Relaxed structures from a DFT study of CH3CH adsorbed on Co/Si-terminated CoSi(100)

They can include metastable forms and reference structures, such as a clean host or a free molecule. Learned potentials proposed many of the starting structures, and made any amorphous part.

A slab (C2Co48H4Si48), relaxed in rev-vdW-DF2 with the first 48 atoms held:
102
Lattice="12.4992 0 0 -3.1248 9.3744 0 0 0 25" pbc="T T F"
Co 0 2.219 6
Co 6.25 2.219 6
Co 3.125 5.344 6
Co 9.374 5.344 6
Co 0 8.469 6
Co 6.25 8.469 6
Si 0.983 0 6.055
Si 7.232 0 6.055
Si 4.107 3.125 6.055
Si 10.357 3.125 6.055
Si 0.983 6.25 6.055
Si 7.232 6.25 6.055
Si 4.687 0.58 6.874
Si 10.937 0.58 6.874
Co 2.468 1.562 6.929
Co 8.718 1.562 6.929
Si 1.562 3.704 6.874
Si 7.812 3.704 6.874
Co -0.657 4.687 6.929
Co 5.593 4.687 6.929
Si -1.562 6.829 6.874
Si 4.687 6.829 6.874
Co 2.468 7.812 6.929
Co 8.718 7.812 6.929
Co 4.687 2.468 8.21
Co 10.937 2.468 8.21
Co 1.562 5.593 8.21
Co 7.812 5.593 8.21
Co -1.562 8.718 8.21
Co 4.687 8.718 8.21
Si 0.58 1.562 8.264
Si 6.829 1.562 8.264
Si 3.704 4.687 8.264
Si 9.954 4.687 8.264
Si 0.58 7.812 8.264
Si 6.829 7.812 8.264
Co 5.344 0 9.139
Co 11.594 0 9.139
Si 3.125 0.983 9.084
Si 9.374 0.983 9.084
Co 2.219 3.125 9.139
Co 8.469 3.125 9.139
Si 0 4.107 9.084
Si 6.25 4.107 9.084
Co -0.906 6.25 9.139
Co 5.344 6.25 9.139
Si 3.125 7.232 9.084
Si 9.374 7.232 9.084
Co 0.023 2.232 10.427
Co 6.262 2.216 10.422
Co 3.142 5.336 10.415
Co 9.389 5.346 10.429
Co 0.009 8.461 10.421
Co 6.258 8.465 10.426
Si 0.982 0.002 10.484
Si 4.109 3.122 10.493
Si 10.366 3.141 10.498
Si 0.98 6.237 10.498
Si 7.232 6.251 10.492
Si 4.108 9.372 10.495
Si 4.699 0.566 11.295
Si 10.937 0.577 11.298
Co 2.486 1.527 11.309
Co 8.731 1.54 11.305
Si 1.583 3.693 11.299
Si 7.816 3.695 11.297
Co 5.612 4.659 11.31
Si -1.562 6.829 11.323
Si 4.693 6.816 11.303
Co 2.488 7.774 11.302
Co 8.724 7.801 11.304
Co -0.643 4.696 11.394
Co 4.741 2.481 12.605
Co 10.989 2.481 12.592
Co 1.608 5.584 12.604
Co 7.857 5.62 12.607
Co -1.528 8.739 12.599
Co 4.728 8.734 12.614
Si 0.608 1.549 12.847
Si 3.737 4.67 12.842
Si 9.975 4.696 12.814
Si 0.602 7.786 12.787
Si 6.853 7.801 12.842
Si 6.865 1.542 12.858
Co 2.255 3.052 13.39
Co 8.465 3.082 13.394
Co 5.34 6.194 13.405
Co 2.211 9.306 13.393
Co 8.445 9.343 13.42
Si 3.233 0.92 13.456
Si 9.463 0.965 13.467
Si 6.354 4.069 13.471
Si 3.211 7.176 13.466
Si 9.407 7.243 13.478
Si 0.142 3.991 13.574
Co -0.978 6.29 13.578
C -0.807 4.821 14.946
H -0.468 7.007 15.08
H 10.799 4.337 15.362
C -0.295 5.997 15.685
H 0.796 6.018 15.831
H -0.839 6.208 16.616

A slab (C2Co48H4Si48), relaxed in rev-vdW-DF2 with the first 48 atoms held:
102
Lattice="12.4992 0 0 -3.1248 9.3744 0 0 0 25" pbc="T T F"
Co 0 2.219 6
Co 6.25 2.219 6
Co 3.125 5.344 6
Co 9.374 5.344 6
Co 0 8.469 6
Co 6.25 8.469 6
Si 0.983 0 6.055
Si 7.232 0 6.055
Si 4.107 3.125 6.055
Si 10.357 3.125 6.055
Si 0.983 6.25 6.055
Si 7.232 6.25 6.055
Si 4.687 0.58 6.874
Si 10.937 0.58 6.874
Co 2.468 1.562 6.929
Co 8.718 1.562 6.929
Si 1.562 3.704 6.874
Si 7.812 3.704 6.874
Co -0.657 4.687 6.929
Co 5.593 4.687 6.929
Si -1.562 6.829 6.874
Si 4.687 6.829 6.874
Co 2.468 7.812 6.929
Co 8.718 7.812 6.929
Co 4.687 2.468 8.21
Co 10.937 2.468 8.21
Co 1.562 5.593 8.21
Co 7.812 5.593 8.21
Co -1.562 8.718 8.21
Co 4.687 8.718 8.21
Si 0.58 1.562 8.264
Si 6.829 1.562 8.264
Si 3.704 4.687 8.264
Si 9.954 4.687 8.264
Si 0.58 7.812 8.264
Si 6.829 7.812 8.264
Co 5.344 0 9.139
Co 11.594 0 9.139
Si 3.125 0.983 9.084
Si 9.374 0.983 9.084
Co 2.219 3.125 9.139
Co 8.469 3.125 9.139
Si 0 4.107 9.084
Si 6.25 4.107 9.084
Co -0.906 6.25 9.139
Co 5.344 6.25 9.139
Si 3.125 7.232 9.084
Si 9.374 7.232 9.084
Co 0.013 2.218 10.428
Co 6.267 2.227 10.419
Co 3.138 5.341 10.428
Co 9.387 5.339 10.425
Co 0.009 8.466 10.425
Co 6.265 8.462 10.418
Si 0.983 0 10.495
Si 7.236 0.001 10.484
Si 4.112 3.128 10.5
Si 10.355 3.124 10.49
Si 0.982 6.249 10.493
Si 7.234 6.24 10.485
Si 4.691 0.574 11.301
Si 10.938 0.572 11.305
Co 2.49 1.539 11.311
Co 8.74 1.54 11.296
Si 1.571 3.697 11.304
Co -0.641 4.661 11.31
Co 5.61 4.659 11.339
Si -1.56 6.82 11.303
Si 4.694 6.827 11.295
Co 2.478 7.792 11.305
Co 8.731 7.791 11.301
Si 7.819 3.672 11.356
Co 4.753 2.494 12.613
Co 10.978 2.494 12.608
Co 1.606 5.619 12.612
Co 7.834 5.6 12.582
Co -1.519 8.735 12.614
Co 4.735 8.751 12.598
Si 0.611 1.549 12.837
Si 6.872 1.546 12.797
Si 3.73 4.678 12.846
Si 9.957 4.653 12.812
Si 6.864 7.8 12.847
Si 0.605 7.793 12.85
Co 2.216 3.075 13.409
Co -0.928 6.189 13.405
Co 5.323 6.239 13.386
Co 2.211 9.329 13.405
Co 8.467 9.326 13.401
Si 9.475 0.939 13.493
Si 3.228 0.955 13.469
Co 8.492 3.012 13.526
Si 0.098 4.068 13.467
Si 3.215 7.213 13.459
Si 9.447 7.183 13.462
Si 6.267 4.127 13.635
C 7.29 3.479 15.064
H 6.219 1.64 15.551
H 7.812 4.319 15.555
C 6.823 2.424 16.042
H 7.677 1.923 16.527
H 6.201 2.869 16.838

A slab (C2Co48H4Si48), relaxed in rev-vdW-DF2 with the first 48 atoms held:
102
Lattice="12.4992 0 0 -3.1248 9.3744 0 0 0 25" pbc="T T F"
Co 0 2.219 6
Co 6.25 2.219 6
Co 3.125 5.344 6
Co 9.374 5.344 6
Co 0 8.469 6
Co 6.25 8.469 6
Si 0.983 0 6.055
Si 7.232 0 6.055
Si 4.107 3.125 6.055
Si 10.357 3.125 6.055
Si 0.983 6.25 6.055
Si 7.232 6.25 6.055
Si 4.687 0.58 6.874
Si 10.937 0.58 6.874
Co 2.468 1.562 6.929
Co 8.718 1.562 6.929
Si 1.562 3.704 6.874
Si 7.812 3.704 6.874
Co -0.657 4.687 6.929
Co 5.593 4.687 6.929
Si -1.562 6.829 6.874
Si 4.687 6.829 6.874
Co 2.468 7.812 6.929
Co 8.718 7.812 6.929
Co 4.687 2.468 8.21
Co 10.937 2.468 8.21
Co 1.562 5.593 8.21
Co 7.812 5.593 8.21
Co -1.562 8.718 8.21
Co 4.687 8.718 8.21
Si 0.58 1.562 8.264
Si 6.829 1.562 8.264
Si 3.704 4.687 8.264
Si 9.954 4.687 8.264
Si 0.58 7.812 8.264
Si 6.829 7.812 8.264
Co 5.344 0 9.139
Co 11.594 0 9.139
Si 3.125 0.983 9.084
Si 9.374 0.983 9.084
Co 2.219 3.125 9.139
Co 8.469 3.125 9.139
Si 0 4.107 9.084
Si 6.25 4.107 9.084
Co -0.906 6.25 9.139
Co 5.344 6.25 9.139
Si 3.125 7.232 9.084
Si 9.374 7.232 9.084
Co 0.007 2.209 10.423
Co 6.263 2.216 10.428
Co 3.133 5.339 10.422
Co 9.39 5.352 10.424
Co 0.017 8.462 10.423
Co 6.268 8.474 10.423
Si 7.234 0.004 10.495
Si 4.108 3.123 10.493
Si 10.355 3.121 10.485
Si 0.985 6.248 10.495
Si 7.236 6.258 10.493
Si -2.138 9.372 10.484
Si 4.695 0.57 11.302
Co 2.489 1.535 11.299
Co 8.729 1.543 11.33
Si 1.566 3.696 11.294
Si 7.811 3.707 11.292
Co -0.643 4.658 11.302
Co 5.602 4.667 11.304
Si -1.543 6.819 11.3
Si 4.686 6.82 11.296
Co 2.489 7.786 11.309
Co 8.735 7.811 11.343
Si 10.934 0.559 11.352
Co 4.731 2.49 12.612
Co 10.951 2.467 12.593
Co 1.605 5.604 12.614
Co 7.862 5.621 12.605
Co -1.51 8.732 12.599
Co 4.747 8.744 12.599
Si 0.59 1.534 12.768
Si 9.997 4.668 12.847
Si 0.618 7.793 12.843
Si 6.863 7.791 12.807
Si 6.853 1.559 12.86
Si 3.729 4.665 12.861
Co 2.192 3.061 13.395
Co 8.435 3.136 13.401
Co -0.891 6.19 13.4
Co 5.331 6.205 13.398
Co 2.218 9.322 13.404
Si 3.22 0.943 13.463
Si 0.077 4.041 13.459
Si 6.327 4.091 13.463
Si 9.505 7.141 13.478
Si 3.228 7.202 13.465
Si 9.35 1.05 13.598
Co 8.539 9.24 13.569
C 10.219 0.082 14.935
H -0.065 0.343 15.03
H 6.576 8.591 15.363
C 11.432 0.553 15.646
H 11.494 1.641 15.792
H 11.639 -0.001 16.572

A slab (C2Co48H4Si48), relaxed in rev-vdW-DF2 with the first 48 atoms held:
102
Lattice="12.4992 0 0 -3.1248 9.3744 0 0 0 25" pbc="T T F"
Co 0 2.219 6
Co 6.25 2.219 6
Co 3.125 5.344 6
Co 9.374 5.344 6
Co 0 8.469 6
Co 6.25 8.469 6
Si 0.983 0 6.055
Si 7.232 0 6.055
Si 4.107 3.125 6.055
Si 10.357 3.125 6.055
Si 0.983 6.25 6.055
Si 7.232 6.25 6.055
Si 4.687 0.58 6.874
Si 10.937 0.58 6.874
Co 2.468 1.562 6.929
Co 8.718 1.562 6.929
Si 1.562 3.704 6.874
Si 7.812 3.704 6.874
Co -0.657 4.687 6.929
Co 5.593 4.687 6.929
Si -1.562 6.829 6.874
Si 4.687 6.829 6.874
Co 2.468 7.812 6.929
Co 8.718 7.812 6.929
Co 4.687 2.468 8.21
Co 10.937 2.468 8.21
Co 1.562 5.593 8.21
Co 7.812 5.593 8.21
Co -1.562 8.718 8.21
Co 4.687 8.718 8.21
Si 0.58 1.562 8.264
Si 6.829 1.562 8.264
Si 3.704 4.687 8.264
Si 9.954 4.687 8.264
Si 0.58 7.812 8.264
Si 6.829 7.812 8.264
Co 5.344 0 9.139
Co 11.594 0 9.139
Si 3.125 0.983 9.084
Si 9.374 0.983 9.084
Co 2.219 3.125 9.139
Co 8.469 3.125 9.139
Si 0 4.107 9.084
Si 6.25 4.107 9.084
Co -0.906 6.25 9.139
Co 5.344 6.25 9.139
Si 3.125 7.232 9.084
Si 9.374 7.232 9.084
Co 0.01 2.216 10.425
Co 6.264 2.213 10.417
Co 9.387 5.343 10.428
Co 3.144 5.353 10.42
Co 0.014 8.465 10.428
Co 6.261 8.464 10.425
Si 4.11 3.128 10.486
Si 10.357 3.125 10.495
Si 7.23 6.249 10.49
Si 0.988 6.252 10.502
Si -2.142 9.373 10.492
Si 4.109 9.366 10.484
Si 4.693 0.578 11.292
Si 10.939 0.571 11.301
Co 2.479 1.542 11.304
Co 8.731 1.542 11.3
Si 1.567 3.7 11.299
Si 7.814 3.697 11.304
Co -0.634 4.663 11.309
Co 5.615 4.665 11.296
Si -1.553 6.822 11.303
Co 2.486 7.785 11.341
Co 8.734 7.786 11.31
Si 4.693 6.797 11.36
Co 4.736 2.501 12.598
Co 10.98 2.487 12.613
Co 1.635 5.617 12.616
Co 7.853 5.619 12.608
Co -1.519 8.744 12.612
Co 4.712 8.732 12.582
Si 0.604 1.543 12.849
Si 6.866 1.553 12.847
Si 3.752 4.671 12.815
Si 9.987 4.674 12.835
Si 0.607 7.803 12.849
Si 6.833 7.78 12.805
Co 2.211 3.076 13.398
Co 8.468 3.078 13.402
Co -0.906 6.199 13.407
Co 8.447 9.315 13.403
Co 2.198 9.371 13.386
Si 9.449 0.936 13.459
Si 3.215 0.962 13.457
Si 0.106 4.08 13.467
Si 6.352 4.062 13.493
Co 5.371 6.14 13.524
Si 9.474 7.192 13.466
Si 3.149 7.266 13.635
C 4.12 6.537 15.053
H 3.639 5.643 15.477
H 5.145 8.358 15.69
C 4.817 7.389 16.095
H 5.707 6.88 16.503
H 4.14 7.587 16.946

A slab (C2Co48H4Si48), relaxed in rev-vdW-DF2 with the first 48 atoms held:
102
Lattice="12.4992 0 0 -3.1248 9.3744 0 0 0 25" pbc="T T F"
Co 0 2.219 6
Co 6.25 2.219 6
Co 3.125 5.344 6
Co 9.374 5.344 6
Co 0 8.469 6
Co 6.25 8.469 6
Si 0.983 0 6.055
Si 7.232 0 6.055
Si 4.107 3.125 6.055
Si 10.357 3.125 6.055
Si 0.983 6.25 6.055
Si 7.232 6.25 6.055
Si 4.687 0.58 6.874
Si 10.937 0.58 6.874
Co 2.468 1.562 6.929
Co 8.718 1.562 6.929
Si 1.562 3.704 6.874
Si 7.812 3.704 6.874
Co -0.657 4.687 6.929
Co 5.593 4.687 6.929
Si -1.562 6.829 6.874
Si 4.687 6.829 6.874
Co 2.468 7.812 6.929
Co 8.718 7.812 6.929
Co 4.687 2.468 8.21
Co 10.937 2.468 8.21
Co 1.562 5.593 8.21
Co 7.812 5.593 8.21
Co -1.562 8.718 8.21
Co 4.687 8.718 8.21
Si 0.58 1.562 8.264
Si 6.829 1.562 8.264
Si 3.704 4.687 8.264
Si 9.954 4.687 8.264
Si 0.58 7.812 8.264
Si 6.829 7.812 8.264
Co 5.344 0 9.139
Co 11.594 0 9.139
Si 3.125 0.983 9.084
Si 9.374 0.983 9.084
Co 2.219 3.125 9.139
Co 8.469 3.125 9.139
Si 0 4.107 9.084
Si 6.25 4.107 9.084
Co -0.906 6.25 9.139
Co 5.344 6.25 9.139
Si 3.125 7.232 9.084
Si 9.374 7.232 9.084
Co 0.011 2.215 10.418
Co 6.259 2.217 10.427
Co 3.137 5.341 10.424
Co 9.397 5.353 10.424
Co 0.015 8.464 10.417
Co 6.263 8.468 10.426
Si 7.232 0.003 10.492
Si 4.107 3.123 10.496
Si 10.357 3.125 10.486
Si 0.983 6.248 10.493
Si 7.242 6.256 10.491
Si -2.146 9.364 10.499
Si 4.693 0.568 11.302
Si 10.938 0.575 11.305
Co 2.481 1.528 11.31
Co 8.728 1.549 11.31
Si 1.572 3.69 11.299
Si 7.817 3.701 11.302
Co -0.639 4.655 11.307
Co 5.608 4.663 11.308
Si -1.55 6.82 11.307
Si 4.691 6.819 11.301
Co 2.484 7.784 11.31
Co 8.737 7.804 11.368
Co 4.733 2.487 12.616
Co 10.98 2.478 12.598
Co 1.619 5.608 12.605
Co 7.865 5.614 12.591
Co -1.53 8.72 12.608
Co 4.733 8.748 12.603
Si 0.598 1.524 12.825
Si 6.86 1.55 12.847
Si 9.982 4.68 12.837
Si 0.605 7.795 12.843
Si 6.849 7.817 12.777
Si 3.743 4.669 12.853
Co 2.214 3.06 13.398
Co 8.455 3.091 13.418
Co -0.877 6.178 13.392
Co 5.346 6.209 13.402
Co 2.215 9.32 13.403
Co 11.51 0.023 13.549
Si 3.216 0.926 13.462
Si 9.433 0.985 13.503
Si 0.104 4.052 13.456
Si 6.347 4.092 13.472
Si 3.233 7.198 13.473
Si 9.486 7.139 13.606
C 8.71 8.042 15.035
H 6.844 6.973 15.409
H 9.48 8.609 15.593
C 7.618 7.549 15.951
H 7.118 8.386 16.465
H 8.028 6.877 16.726
